Relaxed structures from a DFT study of the reaction As-As + H2O → As-OH + H-As of one molecule with one As-As bond in amorphous As2Se3

They can include metastable forms, forms that only their symmetry keeps from distorting, and reference structures, such as a clean host or a free molecule. Many lattices were held, and may come from another functional. Learned potentials proposed many of the starting structures, and made any amorphous part.

A cell of the film with the gas or its products, at a minimum along the reaction's path (42 As, 2 H, 1 O and 63 Se atoms), relaxed in r2SCAN+rVV10:
108
Lattice="14.4986 0.0658 0.3982 0.066 14.5726 -0.5141 0.3982 -0.5143 14.3585" pbc="T T T"
Se 4.452 5.466 0.152
Se 8.5 13.593 0.418
As 0.851 13.774 0.378
As 11.706 3.376 0.509
As 0.139 5.807 0.736
Se 12.62 7.083 0.664
Se 7.88 3.079 0.825
Se 3.115 14.032 1.147
Se 0.306 11.531 1.232
As 8.559 8.746 1.282
Se 2.748 3.24 1.358
Se 10.303 10.431 1.379
Se 13.885 3.561 1.562
Se 4.1 10.229 1.664
Se 11.194 1.497 1.914
H 9.633 5.407 1.871
As 4.972 4.258 2.152
As 7.045 12.87 2.226
O 10.421 5.125 2.375
As 3.72 7.928 2.512
Se 1.356 8.46 2.471
As 8.918 1.79 2.634
Se 7.134 5.841 2.942
Se 5.776 0.36 3.097
Se 0.209 6.49 3.061
Se 11.596 13.132 3.082
H 9.159 3.107 3.394
Se 7.618 9.607 3.411
As 1.931 3.678 3.569
As 5.243 10.643 3.691
As 13.847 12.412 3.693
As 2.014 -0.088 3.77
Se 3.761 5.248 4.032
As 9.93 5.092 4.125
Se 8.247 13.25 4.299
Se 9.921 7.5 4.47
As 7.466 7.45 4.635
Se 3.399 12.99 4.594
Se 13.027 10.374 4.682
Se 3.09 1.824 4.775
Se 12.185 4.523 4.783
Se 4.256 8.747 4.774
As 10.87 11.543 4.769
Se 13.698 1.384 5.21
As 6.354 0.155 5.506
As 1.582 11.682 5.513
Se 7.217 2.401 5.572
As 11.527 2.352 5.592
Se 0.429 4.424 6.585
Se 7.819 10.435 6.618
Se 11.068 13.178 6.56
Se 0.663 13.348 7.046
As 2.777 4.29 7.102
Se 2.903 6.697 7.162
As 6.116 11.993 7.172
Se 2.987 10.766 7.254
As 14.369 2.167 7.417
Se 8.278 4.888 7.57
Se 14.302 8.517 7.586
Se 11.449 6.396 7.697
As 8.077 2.493 7.828
Se 7.602 13.845 7.824
Se 10.87 9.778 7.947
Se 12.045 2.453 7.997
Se 3.824 -0.009 8.189
As 12.111 11.848 8.27
As 1.036 6.983 8.649
As 7.881 9.013 8.606
As 2.451 12.796 8.578
Se 5.457 8.799 8.876
As 12.364 8.193 9.012
Se 6.074 2.577 9.171
As 10.085 5.135 9.208
Se 2.802 3.899 9.509
As 5.6 11.089 9.532
As 5.741 0.239 9.692
As 0.695 2.977 10.064
Se 2.104 8.574 10.131
Se 11.044 13.009 10.099
Se 7.872 10.785 10.245
Se 14.136 10.959 10.483
Se 9.081 6.844 10.665
Se 1.288 0.735 10.777
Se 4.84 5.844 10.987
As 13.18 13.085 11.272
As 3.918 13.543 11.536
As 2.795 6.892 11.746
Se 11.993 4.977 11.78
Se 8.593 3.674 11.881
Se 8.115 0.239 12.15
As 6.063 7.585 12.154
Se 1.083 3.793 12.313
Se 11.913 8.667 12.401
Se 1.835 12.625 12.479
As 9.805 5.626 12.636
As 13.373 6.756 12.653
As 13.858 10.099 12.743
Se 4.415 1.163 12.834
Se 5.729 12.484 12.761
Se 12.846 1.414 13.021
Se 3.99 8.588 12.979
As 0.705 1.514 13.078
As 9.5 1.912 13.229
Se 12.77 12.137 13.487
As 9.697 10.99 13.82
As 6.411 0.134 13.889
Se 6.778 6.348 14.132
Se 7.729 9.566 14.082

A cell of the film after the reaction (42 As, 2 H, 1 O and 63 Se atoms), relaxed in r2SCAN+rVV10:
108
Lattice="14.4986 0.0658 0.3982 0.066 14.5726 -0.5141 0.3982 -0.5143 14.3585" pbc="T T T"
Se 4.44 5.455 0.156
As 11.735 3.366 0.382
As 0.849 13.729 0.351
Se 8.517 13.534 0.468
Se 12.619 7.024 0.681
Se 7.792 3.102 0.848
As 0.129 5.721 0.763
Se 3.101 14 1.149
Se 0.283 11.484 1.199
As 8.576 8.7 1.332
Se 2.725 3.221 1.37
Se 10.342 10.362 1.395
Se 11.044 1.363 1.504
Se 13.84 3.493 1.591
Se 4.082 10.178 1.677
H 9.687 5.494 1.935
As 4.946 4.235 2.156
As 6.995 12.83 2.224
O 10.397 5.051 2.438
As 3.697 7.878 2.533
Se 1.327 8.399 2.49
As 9.183 2.269 2.7
H 8.568 0.873 2.788
Se 7.102 5.838 2.962
Se 5.768 0.35 3.078
Se 0.189 6.426 3.085
Se 11.631 13.212 3.08
Se 7.62 9.579 3.441
As 1.913 3.648 3.586
As 5.22 10.602 3.7
As 13.86 12.397 3.665
As 1.994 -0.1 3.766
Se 3.737 5.221 4.043
As 9.845 4.994 4.178
Se 8.189 13.199 4.305
Se 9.899 7.409 4.527
Se 3.37 12.971 4.593
As 7.446 7.424 4.672
Se 12.986 10.397 4.681
As 10.841 11.596 4.712
Se 3.087 1.798 4.779
Se 12.1 4.329 4.827
Se 4.237 8.708 4.788
Se 13.668 1.276 5.392
As 6.341 0.177 5.482
Se 7.266 2.397 5.515
As 1.562 11.672 5.544
As 11.488 2.223 5.807
Se 0.43 4.401 6.6
Se 7.81 10.445 6.61
Se 10.97 13.171 6.569
As 2.782 4.277 7.103
Se 0.674 13.341 7.098
Se 2.911 6.682 7.163
As 6.115 12.005 7.184
Se 3.003 10.757 7.252
As 14.394 2.165 7.541
Se 8.287 4.899 7.535
Se 14.312 8.5 7.563
Se 11.538 6.344 7.693
As 8.1 2.503 7.787
Se 7.61 13.849 7.837
Se 10.862 9.744 7.882
Se 3.837 -0.023 8.186
Se 12.087 2.445 8.183
As 12.079 11.825 8.216
As 1.034 6.969 8.638
As 7.874 9.003 8.58
As 2.482 12.778 8.599
Se 5.452 8.799 8.868
As 12.366 8.194 8.987
Se 6.091 2.589 9.119
As 10.096 5.136 9.177
Se 2.828 3.899 9.512
As 5.613 11.084 9.541
As 5.752 0.26 9.686
As 0.736 2.965 10.096
Se 2.1 8.561 10.124
Se 11.03 12.934 10.087
Se 7.884 10.758 10.241
Se 14.165 10.941 10.422
Se 9.116 6.883 10.602
Se 1.372 0.726 10.787
Se 4.845 5.848 10.988
As 13.191 13.057 11.201
As 3.99 13.537 11.557
As 2.793 6.883 11.743
Se 11.985 4.979 11.764
Se 8.549 3.739 11.861
Se 8.177 0.271 12.186
As 6.054 7.587 12.171
Se 1.153 3.773 12.349
Se 11.981 8.656 12.402
Se 1.89 12.604 12.46
As 9.797 5.671 12.593
As 13.397 6.718 12.676
As 13.926 10.092 12.69
Se 5.808 12.459 12.756
Se 4.471 1.143 12.896
Se 12.902 1.435 12.896
Se 3.974 8.59 12.974
As 0.741 1.482 13.069
As 9.472 2.02 13.254
Se 12.818 12.125 13.425
As 6.483 0.106 13.924
As 9.715 10.941 13.857
Se 6.761 6.347 14.148
Se 7.749 9.519 14.123

A cell of the film after the gas was taken out (42 As and 63 Se atoms), relaxed in r2SCAN+rVV10:
105
Lattice="14.4986 0.0658 0.3982 0.066 14.5726 -0.5141 0.3982 -0.5143 14.3585" pbc="T T T"
Se 4.259 5.593 0.207
As 11.766 3.609 0.312
As 0.822 13.653 0.346
Se 12.675 7.232 0.588
Se 8.63 13.743 0.642
Se 8.012 3.725 0.663
As 0.142 5.9 0.836
As 8.757 8.806 1.02
Se 10.509 10.487 1.028
Se 0.269 11.37 1.117
Se 3.039 13.939 1.21
Se 2.527 3.211 1.414
Se 10.936 1.687 1.486
Se 13.664 3.791 1.796
Se 4.341 9.94 1.897
As 4.767 4.116 2.045
As 7.074 12.904 2.291
As 8.938 2.475 2.522
As 3.854 7.671 2.773
Se 6.913 5.637 2.939
Se 1.543 8.429 2.857
Se 5.682 0.323 3.13
Se 11.886 13.461 3.096
Se 0.184 6.535 3.18
Se 8.137 9.314 3.349
As 1.948 14.364 3.285
Se 10.236 6.38 3.415
As 13.952 12.265 3.633
As 1.795 3.57 3.669
As 5.655 10.264 3.826
Se 3.768 4.985 4.097
As 9.585 4.226 4.299
As 8.083 7.04 4.404
Se 8.197 13.352 4.39
As 10.803 11.788 4.503
Se 12.798 10.366 4.579
Se 3.229 12.851 4.636
Se 2.944 1.697 4.815
Se 11.824 3.457 4.768
Se 4.768 8.395 4.961
As 6.211 0.169 5.539
Se 6.958 2.448 5.61
As 1.412 11.716 5.713
Se 13.612 0.875 5.911
As 11.312 1.555 6.138
Se 7.604 10.435 6.483
Se 10.735 13.023 6.62
Se 2.661 6.64 7.036
As 2.418 4.251 7.114
Se 10.986 6.436 7.147
Se 14.527 4.372 7.173
As 6.019 12.053 7.194
Se 2.955 10.715 7.284
Se 0.707 13.401 7.371
Se 14.159 8.506 7.526
Se 7.797 4.985 7.709
Se 10.758 9.706 7.746
As 7.877 2.578 7.844
Se 7.578 13.859 7.853
As 14.12 2.116 7.958
As 12.088 11.699 8.096
Se 3.803 -0.07 8.323
As 7.751 8.965 8.435
Se 11.788 2.306 8.456
As 0.894 7.019 8.628
As 12.108 7.943 8.683
As 2.55 12.675 8.756
As 9.877 5.238 8.916
Se 5.358 8.85 8.936
Se 5.979 2.546 9.308
Se 2.674 4.056 9.53
As 5.655 11.132 9.575
As 5.749 0.192 9.777
Se 11.065 12.755 10.01
Se 2.062 8.598 10.059
Se 7.967 10.716 10.078
As 0.698 3.023 10.316
Se 14.347 11.104 10.343
Se 9.193 7.058 10.423
Se 1.498 0.799 10.964
Se 4.817 5.917 10.998
As 13.215 13.134 11.076
Se 12.059 5.069 11.618
Se 8.602 3.918 11.678
As 2.779 6.98 11.747
As 4.167 13.609 11.708
Se 12.205 8.7 12.05
Se 8.301 0.413 12.244
As 6.046 7.621 12.216
As 9.886 5.826 12.394
Se 1.288 3.826 12.532
Se 2.028 12.633 12.486
As 13.522 6.75 12.571
As 14.068 10.176 12.564
Se 3.977 8.709 12.928
Se 4.574 1.247 13.011
Se 12.992 1.562 12.953
Se 5.998 12.647 12.994
As 9.585 2.266 13.137
As 0.813 1.522 13.194
Se 12.89 12.18 13.299
As 9.635 11.216 13.748
As 6.66 0.328 14.028
Se 6.66 6.367 14.21
Se 7.705 9.774 14.172

A cell of the film with the gas or its products, at a minimum along the reaction's path (42 As, 2 H, 1 O and 63 Se atoms), relaxed in r2SCAN+rVV10:
108
Lattice="14.9012 -0.2211 -0.0206 -0.2177 14.3998 -0.0265 -0.032 -0.0269 14.0221" pbc="T T T"
As 10.921 9.792 0.12
Se 1.707 12.127 0.189
As 12.276 3.706 0.433
As 5.547 6.16 0.486
As 4.585 1.306 0.684
As 1.998 4.259 0.911
As 1.045 0.642 0.998
As 9.272 5.384 1.142
Se 1.202 6.524 1.445
Se 13.547 11.993 1.736
Se 6.275 10.737 1.857
Se 0.444 2.851 2.053
Se 9.442 7.563 2.201
Se 8.407 2.396 2.305
Se 4.018 3.85 2.291
As 3.917 10.525 2.419
As 8.661 12.63 2.456
Se 3.404 0.11 2.732
Se 10.826 13.786 2.741
As 7.113 7.536 2.793
As 14.699 10.107 2.769
As 6.65 0.956 3.017
Se 12.583 9.009 3.056
As 10.584 2.634 3.418
Se 4 8.336 3.446
As 13.16 6.674 3.477
Se 0.657 6.991 3.689
Se 9.277 10.675 3.775
As 7.052 9.771 3.923
As 3.35 2.153 3.954
Se 14.746 0.209 4.256
Se 7.386 13.568 4.255
Se 13.547 3.562 4.531
Se 3.821 11.546 4.61
Se 10.825 0.619 4.756
As 7.318 5.971 4.764
Se 5.595 2.016 4.914
Se 0.2 11.406 4.92
Se 10.015 4.307 5.036
As 13.213 12.706 4.978
Se 5.113 6.282 5.63
As 4.212 9.39 5.663
As 13.822 1.619 5.929
Se 12.742 6.782 5.85
Se 8.807 7.529 5.967
As 12.15 4.504 6.224
Se 1.943 9.158 6.492
Se 12.114 9.907 6.536
Se 1.156 2.392 6.842
Se 2.02 5.564 7.048
Se 2.38 13.552 7.036
As 8.508 0.978 7.107
As 4.949 4.296 7.082
Se 13.253 13.286 7.342
Se 7.332 3.896 7.383
Se 5.701 11.955 7.475
Se 9.153 13.116 7.485
Se 10.35 2.241 8.012
As 7.555 7.954 7.97
As 13.761 10.957 7.96
As 0.484 4.181 8.301
As 2.133 7.629 8.352
As 11.156 9.014 8.576
H 5.315 9.872 8.646
Se 8.876 9.881 8.569
As 1.307 0.255 8.76
As 3.893 12.834 8.766
Se 14.683 7.584 8.853
O 4.659 9.196 8.911
Se 7.023 0.785 9.036
As 7.387 12.844 9.06
Se 4.861 5.292 9.269
Se 3.103 1.714 9.611
H 5.063 8.653 9.606
As 2.568 10.892 9.615
As 7.135 4.573 9.712
Se 8.478 6.584 9.725
Se 13.234 1.528 9.935
Se 12.268 10.723 9.867
As 10.878 0.992 10.015
Se 1.586 3.35 10.322
Se 0.907 12.526 10.306
As 12.758 3.777 10.743
As 0.212 8.774 11.069
As 10.417 3.031 11.434
Se 4.032 10.93 11.581
As 9.285 12.102 11.699
As 3.865 7.499 11.795
Se 13.072 7.561 11.82
As 6.38 0.002 12.005
Se 1.516 6.988 12.077
Se 9.869 8.823 12.185
As 2.96 12.977 12.386
Se 4.445 5.255 12.453
Se 8.011 10.207 12.565
Se 6.206 2.191 12.774
Se 13.973 3.752 12.801
Se 8.344 13.975 12.905
Se 14.143 0.029 13.291
Se 2.529 1.513 13.363
Se 7.611 5.687 13.417
Se 11.069 12.12 13.36
As 14.252 12.062 13.408
Se 10.896 1.941 13.496
Se 11.032 5.587 13.582
Se 4.848 8.398 13.821
Se 13.033 8.594 13.944
Se 4.935 13.293 13.929

A cell of the film with the gas or its products, at a minimum along the reaction's path (42 As, 2 H, 1 O and 63 Se atoms), relaxed in r2SCAN+rVV10:
108
Lattice="14.9012 -0.2211 -0.0206 -0.2177 14.3998 -0.0265 -0.032 -0.0269 14.0221" pbc="T T T"
As 10.913 9.78 0.122
Se 1.653 12.175 0.228
As 12.22 3.727 0.366
As 5.5 6.148 0.358
As 4.542 1.346 0.653
As 1.953 4.303 0.873
As 0.994 0.685 0.994
As 9.206 5.387 0.997
Se 1.162 6.565 1.439
Se 13.488 11.969 1.736
Se 6.237 10.753 1.806
Se 0.394 2.908 2.023
Se 9.42 7.54 2.104
Se 3.982 3.879 2.24
Se 8.385 2.423 2.292
As 3.896 10.592 2.436
As 8.627 12.648 2.408
Se 3.368 0.142 2.694
As 7.089 7.531 2.697
As 14.682 10.093 2.743
Se 10.798 13.797 2.728
As 6.619 0.98 2.97
Se 12.569 8.988 3.032
As 10.56 2.646 3.42
Se 3.971 8.378 3.414
As 13.14 6.66 3.493
Se 0.637 6.989 3.698
Se 9.254 10.685 3.7
As 3.312 2.192 3.91
As 7.042 9.75 3.854
Se 14.731 0.232 4.229
Se 7.336 13.578 4.202
Se 13.511 3.567 4.552
Se 3.92 11.569 4.646
As 7.309 5.996 4.687
Se 10.795 0.619 4.75
Se 5.549 2.024 4.869
Se 0.217 11.404 4.882
As 13.226 12.703 4.936
Se 9.987 4.325 5.029
Se 5.066 6.227 5.494
As 4.259 9.381 5.641
As 13.806 1.614 5.927
Se 12.716 6.781 5.865
Se 8.723 7.608 5.884
As 12.104 4.505 6.242
Se 1.984 9.199 6.495
Se 12.102 9.916 6.464
Se 1.149 2.402 6.828
As 8.455 0.909 7.032
As 4.921 4.291 7.021
Se 2.021 5.588 7.037
Se 2.403 13.522 7.05
Se 7.289 3.829 7.295
Se 13.246 13.286 7.3
Se 9.078 13.035 7.398
Se 5.6 11.608 7.739
As 13.732 10.95 7.919
Se 10.28 2.176 7.982
As 7.493 7.929 7.958
As 0.482 4.197 8.286
As 2.158 7.651 8.339
As 11.132 8.995 8.489
Se 8.858 9.841 8.559
As 1.305 0.273 8.723
Se 14.713 7.619 8.838
As 3.859 12.797 8.839
Se 6.915 0.683 8.915
As 7.385 12.78 9.046
Se 4.907 5.362 9.169
Se 3.095 1.724 9.599
As 7.15 4.548 9.616
Se 8.58 6.489 9.556
H 5.757 9.772 9.569
As 2.471 10.924 9.673
Se 12.22 10.704 9.806
Se 13.2 1.48 9.886
As 10.85 0.931 9.976
O 6.013 8.966 10.056
Se 1.576 3.36 10.305
Se 0.812 12.541 10.308
As 12.721 3.734 10.688
H 6.594 9.285 10.774
As 0.169 8.759 11.092
As 10.378 2.981 11.377
Se 3.931 10.922 11.641
As 3.759 7.521 11.706
As 9.25 12.097 11.721
Se 12.996 7.563 11.778
As 6.328 0 11.971
Se 1.43 6.956 12.097
Se 9.862 8.832 12.176
Se 4.386 5.268 12.338
As 2.906 13.003 12.418
Se 8.001 10.197 12.644
Se 6.142 2.199 12.701
Se 13.931 3.727 12.748
Se 8.297 13.993 12.881
Se 14.086 0.046 13.295
Se 2.474 1.535 13.343
Se 7.571 5.752 13.268
Se 10.976 5.573 13.446
Se 11.031 12.128 13.379
As 14.21 12.082 13.412
Se 10.848 1.934 13.464
Se 4.774 8.382 13.748
Se 13.003 8.558 13.924
Se 4.891 13.321 13.92

A cell of the film with the gas or its products, at a minimum along the reaction's path (42 As, 2 H, 1 O and 63 Se atoms), relaxed in r2SCAN+rVV10:
108
Lattice="14.9012 -0.2211 -0.0206 -0.2177 14.3998 -0.0265 -0.032 -0.0269 14.0221" pbc="T T T"
As 10.899 9.774 0.088
Se 1.771 12.044 0.248
As 5.497 6.276 0.426
As 12.305 3.599 0.532
As 4.632 1.271 0.728
As 2.069 4.137 0.838
As 1.119 0.569 1.163
As 9.139 5.394 1.278
Se 1.343 6.413 1.393
Se 13.587 11.856 1.799
Se 6.267 10.698 1.917
Se 4.203 3.726 2.084
Se 8.661 2.264 2.16
Se 0.587 2.811 2.157
Se 9.444 7.597 2.258
As 8.787 12.532 2.397
As 3.924 10.456 2.497
Se 10.94 13.706 2.684
As -0.143 10.19 2.802
Se 3.548 0.104 2.907
As 6.829 0.968 2.92
As 7.115 7.561 2.862
Se 12.649 8.857 2.94
As 13.212 6.51 3.318
As 10.742 2.593 3.414
Se 4.002 8.247 3.49
Se 0.701 6.812 3.623
Se 9.299 10.641 3.859
As 3.605 2.207 3.976
As 7.058 9.779 4.011
Se 7.531 13.551 4.146
Se 14.836 0.092 4.306
Se 10.943 0.546 4.695
Se 13.684 3.48 4.659
Se 3.808 11.432 4.711
Se 5.902 2.137 4.81
As 7.364 5.99 4.825
Se 0.151 11.217 4.975
As 13.239 12.609 4.977
Se 10.077 4.167 5.09
Se 5.105 6.147 5.588
Se 12.749 6.745 5.661
As 4.101 9.246 5.729
As 13.93 1.488 6.009
Se 8.683 7.624 6.109
As 12.231 4.5 6.25
Se 1.807 8.928 6.464
Se 11.928 9.85 6.54
Se 1.291 2.17 6.896
Se 6.015 13.089 6.977
As 5.098 4.202 7.105
Se 2.05 5.364 7.131
Se 2.352 13.176 7.1
As 8.793 1.169 7.243
Se 13.294 13.142 7.353
Se 7.488 4.08 7.515
Se 9.437 13.279 7.55
H 5.322 10.731 7.698
Se 10.738 2.304 8.037
As 7.306 8.128 8.025
As 13.633 10.778 7.961
O 4.458 10.799 8.147
As 0.622 3.896 8.421
As 2.019 7.477 8.376
As 4.256 12.592 8.494
As 10.91 8.991 8.566
Se 8.696 10.019 8.567
H 2.376 10.992 8.737
As 1.366 -0.019 8.82
Se 14.549 7.358 8.785
As 7.494 13.078 8.908
Se 4.766 5.209 9.255
Se 7.613 1.054 9.381
Se 3.218 1.358 9.675
As 7.064 4.72 9.83
Se 8.159 6.865 9.89
Se 12.144 10.603 9.878
As 11.048 0.991 10.052
Se 13.43 1.437 10.123
As 1.954 10.508 10.115
Se 1.78 3.058 10.412
Se 0.653 12.466 10.492
As 12.931 3.717 10.826
As -0.155 8.534 11.041
Se 3.958 10.878 11.448
As 10.562 3.022 11.456
As 3.745 7.579 11.718
Se 12.714 7.27 11.755
As 9.256 12.182 11.759
Se 1.401 6.912 12.033
As 6.425 0.006 12.064
Se 9.758 8.857 12.187
Se 4.385 5.349 12.425
As 2.975 12.916 12.415
Se 7.966 10.309 12.632
Se 6.157 2.201 12.857
Se 14.032 3.816 12.939
Se 8.341 13.996 13.065
Se 11.113 12.116 13.32
Se 2.54 1.382 13.444
Se 7.603 5.763 13.443
Se 14.163 -0.007 13.525
Se 11.029 1.839 13.467
As 14.317 12.022 13.49
Se 4.774 8.498 13.718
Se 10.962 5.46 13.772
Se 12.912 8.439 13.816
Se 4.978 13.173 13.863

A cell of the film after the reaction (42 As, 2 H, 1 O and 63 Se atoms), relaxed in r2SCAN+rVV10:
108
Lattice="14.9012 -0.2211 -0.0206 -0.2177 14.3998 -0.0265 -0.032 -0.0269 14.0221" pbc="T T T"
Se 5.166 13.475 -0.031
As 11.013 9.785 0.082
Se 1.995 12.259 0.132
As 12.364 3.718 0.456
As 5.533 6.2 0.474
As 4.761 1.417 0.656
As 2.067 4.264 0.907
As 1.215 0.657 0.953
As 9.261 5.396 1.236
Se 1.174 6.507 1.354
Se 13.801 11.999 1.651
Se 6.243 10.661 1.882
Se 0.507 2.831 2.016
Se 8.604 2.252 2.156
Se 9.454 7.603 2.236
Se 4.026 4.001 2.393
As 3.898 10.372 2.433
As 8.715 12.557 2.454
Se 3.564 0.203 2.716
As -0.077 10.3 2.738
As 7.127 7.516 2.849
Se 10.917 13.65 2.751
As 6.757 0.976 2.951
Se 12.666 9.055 2.974
As 13.13 6.678 3.339
As 10.703 2.559 3.361
Se 4.02 8.206 3.516
Se 0.617 6.889 3.608
Se 9.242 10.64 3.862
As 3.498 2.208 3.993
As 7.014 9.739 3.98
Se 14.659 0.141 4.19
Se 7.437 13.564 4.204
Se 13.684 3.525 4.645
Se 3.775 11.431 4.617
Se 10.875 0.548 4.722
Se 5.797 2.122 4.843
As 7.37 5.98 4.841
Se 0.302 11.379 4.87
Se 10.059 4.194 4.983
As 13.254 12.581 5.005
Se 5.163 6.237 5.71
Se 12.704 6.778 5.716
As 4.034 9.296 5.725
As 13.684 1.466 5.892
Se 8.769 7.594 6.062
As 12.165 4.513 6.205
Se 1.695 8.86 6.34
Se 12.16 9.865 6.532
Se 2.651 13.694 6.83
Se 1.102 2.185 6.877
Se 2.058 5.311 7.034
As 5.08 4.21 7.101
As 8.63 1.001 7.162
Se 6.003 12.132 7.186
Se 7.466 3.934 7.449
Se 13.45 13.171 7.366
Se 9.344 13.168 7.534
H 2.444 10.901 7.895
As 7.489 8.073 8.05
As 13.844 10.813 7.972
Se 10.477 2.265 8.058
O 3.395 10.861 8.111
As 2.054 7.438 8.233
As 0.507 4.025 8.369
As 4.029 12.524 8.487
As 1.546 0.333 8.563
As 11.169 8.945 8.558
Se 8.941 9.919 8.614
Se 14.601 7.213 8.771
As 7.476 12.818 8.986
Se 7.18 0.797 9.112
Se 4.88 5.188 9.289
Se 3.303 1.78 9.436
As 7.18 4.609 9.774
Se 8.397 6.693 9.805
Se 12.36 10.581 9.881
As 10.967 0.959 10.035
Se 13.33 1.467 10.002
Se 1.699 3.234 10.34
Se 1.16 12.316 10.452
As 12.809 3.732 10.748
As 2.318 10.243 10.852
As 0.064 8.418 10.972
As 10.493 2.969 11.491
Se 4.483 11.132 11.553
As 3.842 7.418 11.696
As 9.419 12.102 11.674
Se 12.896 7.342 11.804
As 6.585 0.022 12.017
Se 1.503 6.759 12.024
Se 9.88 8.807 12.199
H 1.855 10.192 12.317
As 3.205 13.112 12.287
Se 4.516 5.222 12.425
Se 8.096 10.278 12.607
Se 6.385 2.238 12.719
Se 14.036 3.801 12.796
Se 8.554 13.993 12.902
Se 14.328 -0.007 13.238
Se 2.695 1.584 13.335
As 14.553 12.044 13.303
Se 11.268 12.076 13.261
Se 11.069 1.884 13.529
Se 7.624 5.684 13.478
Se 10.989 5.532 13.627
Se 4.848 8.406 13.688
Se 13.063 8.489 13.872

A cell of the film after the gas was taken out (42 As and 63 Se atoms), relaxed in r2SCAN+rVV10:
105
Lattice="14.9012 -0.2211 -0.0206 -0.2177 14.3998 -0.0265 -0.032 -0.0269 14.0221" pbc="T T T"
As 10.952 9.794 0.135
Se 1.712 12.082 0.171
As 12.312 3.688 0.444
As 5.582 6.163 0.447
As 4.593 1.28 0.673
As 2.021 4.229 0.88
As 1.053 0.609 0.981
As 9.323 5.388 1.167
Se 1.236 6.496 1.416
Se 13.56 11.997 1.732
Se 6.318 10.753 1.84
Se 0.466 2.828 2.028
Se 9.483 7.559 2.241
Se 4.042 3.8 2.256
Se 8.337 2.544 2.397
As 3.961 10.547 2.394
As 8.684 12.66 2.448
Se 3.393 0.077 2.716
Se 10.826 13.87 2.725
As 7.145 7.543 2.813
As 14.713 10.115 2.771
As 6.648 0.979 3.034
Se 12.604 9.006 3.058
Se 4.035 8.35 3.408
As 10.546 2.735 3.451
As 13.183 6.67 3.471
Se 0.684 6.968 3.658
Se 9.308 10.708 3.771
As 3.326 2.126 3.927
As 7.083 9.795 3.917
Se 14.719 0.209 4.245
Se 7.403 13.588 4.249
Se 13.562 3.569 4.532
Se 3.854 11.554 4.593
Se 10.812 0.691 4.746
As 7.316 6.021 4.828
Se 5.542 1.959 4.942
Se 0.18 11.404 4.931
As 13.19 12.701 4.965
Se 10.036 4.361 5.136
Se 5.049 6.228 5.562
As 4.228 9.391 5.629
Se 12.792 6.8 5.847
As 13.805 1.618 5.924
Se 8.647 7.671 6.082
As 12.21 4.525 6.255
Se 1.947 9.146 6.424
Se 11.966 9.924 6.545
Se 1.148 2.379 6.847
Se 2.005 5.55 7.048
Se 2.405 13.528 7.015
As 8.495 0.972 7.101
As 4.918 4.268 7.055
Se 13.22 13.278 7.326
Se 7.297 3.914 7.395
Se 9.141 13.114 7.474
Se 5.685 11.757 7.589
As 13.672 10.929 7.933
Se 10.309 2.251 8.046
As 7.375 8.062 8.097
As 0.482 4.162 8.321
As 2.174 7.645 8.302
As 11.053 9.021 8.597
As 1.315 0.228 8.727
Se 8.785 9.926 8.698
As 3.918 12.815 8.761
Se 14.747 7.641 8.861
Se 6.952 0.744 8.976
As 7.382 12.815 9.057
Se 4.781 5.289 9.23
Se 3.105 1.682 9.599
As 2.579 10.898 9.587
As 7.045 4.597 9.722
Se 8.334 6.64 9.781
Se 13.218 1.503 9.929
Se 12.216 10.713 9.871
As 10.857 0.986 10.03
Se 1.585 3.306 10.328
Se 0.884 12.463 10.261
As 12.757 3.753 10.745
As 0.289 8.788 11.096
As 10.419 3.023 11.459
Se 4.045 10.882 11.548
As 3.966 7.56 11.725
As 9.295 12.098 11.72
Se 13.145 7.567 11.828
As 6.38 -0.016 11.982
Se 1.626 6.996 12.031
Se 9.887 8.823 12.207
Se 4.524 5.296 12.384
As 2.976 12.934 12.381
Se 8.037 10.207 12.612
Se 6.18 2.173 12.754
Se 13.992 3.727 12.792
Se 8.342 13.985 12.9
Se 14.167 0.004 13.249
Se 2.541 1.466 13.345
Se 7.673 5.686 13.432
As 14.247 12.037 13.395
Se 11.082 12.125 13.381
Se 10.907 1.935 13.522
Se 11.087 5.589 13.61
Se 4.911 8.41 13.792
Se 4.944 13.256 13.903
Se 13.07 8.597 13.952
